Relaxed crystal structures

K2TcI6 (P21/c), relaxed in r2SCAN+rVV10:
{"group": "P2_1/n", "cell": {"a": 7.713, "b": 7.963, "c": 11.187, "beta": 90.61}, "sites": [["Tc", "2a", 0, 0, 0], ["K", "4e", 0.5269, 0.9294, 0.2491], ["I", "4e", 0.0715, -0.001, 0.2408], ["I", "4e", 0.7101, 0.1943, 0.0362], ["I", "4e", 0.1929, 0.2874, 0.9712]]}

MgTi2I6 (R-3m), relaxed in r2SCAN+rVV10:
{"group": "R-3m", "cell": {"a": 4.124, "c": 61.501}, "sites": [["Mg", "3a", 0, 0, 0], ["Ti", "6c", 0, 0, 0.4448], ["I", "6c", 0, 0, 0.0845], ["I", "6c", 0, 0, 0.1949], ["I", "6c", 0, 0, 0.306]]}

Zr2TiI6 (P21/m), relaxed in r2SCAN+rVV10:
{"group": "P2_1/m", "cell": {"a": 6.928, "b": 3.83, "c": 22.037, "beta": 91.34}, "sites": [["Ti", "2e", 0.255, 0.25, -0.0009], ["Zr", "2e", 0.2055, 0.25, 0.3308], ["Zr", "2e", 0.8331, 0.75, 0.3276], ["I", "2e", 0.5817, 0.25, 0.0806], ["I", "2e", 0.0853, 0.75, 0.0776], ["I", "2e", 0.9251, 0.25, 0.231], ["I", "2e", 0.4317, 0.75, 0.2553], ["I", "2e", 0.1144, 0.75, 0.4276], ["I", "2e", 0.6054, 0.25, 0.4026]]}

Zr2VI6 (R-3m), relaxed in r2SCAN+rVV10:
{"group": "R-3m", "cell": {"a": 3.864, "c": 65.007}, "sites": [["V", "3a", 0, 0, 0], ["Zr", "6c", 0, 0, 0.4433], ["I", "6c", 0, 0, 0.3594], ["I", "6c", 0, 0, 0.2528], ["I", "6c", 0, 0, 0.1938]]}

Hf2TiI6 (R-3m), relaxed in r2SCAN+rVV10:
{"group": "R-3m", "cell": {"a": 3.808, "c": 65.455}, "sites": [["Hf", "6c", 0, 0, 0.4436], ["Ti", "3a", 0, 0, 0], ["I", "6c", 0, 0, 0.1939], ["I", "6c", 0, 0, 0.2523], ["I", "6c", 0, 0, 0.3607]]}

Zr2TiI6 (P21/m), relaxed in r2SCAN+rVV10:
{"group": "P2_1/m", "cell": {"a": 6.802, "b": 11.386, "c": 7.502, "beta": 93.16}, "sites": [["Ti", "2e", 0.181, 0.75, 0.0049], ["Zr", "4f", 0.1886, 0.088, 0.0057], ["I", "2e", 0.0969, 0.25, 0.2892], ["I", "4f", 0.1109, 0.5856, 0.2824], ["I", "2e", 0.593, 0.75, 0.2212], ["I", "4f", 0.5984, 0.0862, 0.2111]]}

Zr2TiI6 (P-1), relaxed in r2SCAN+rVV10:
{"group": "P-1", "cell": {"a": 9.046, "b": 8.961, "c": 9.067, "alpha": 107.12, "beta": 107.26, "gamma": 107.53}, "sites": [["Ti", "2i", 0.2802, 0.0332, 0.0917], ["Zr", "2i", 0.0998, 0.2997, 0.0338], ["Zr", "2i", 0.026, 0.0773, 0.234], ["I", "2i", 0.4572, 0.3759, 0.1514], ["I", "2i", 0.1478, 0.4498, 0.3774], ["I", "2i", 0.3722, 0.1426, 0.4386], ["I", "2i", 0.3041, 0.9249, 0.7785], ["I", "2i", 0.7648, 0.3082, 0.9205], ["I", "2i", 0.9226, 0.7733, 0.3041]]}
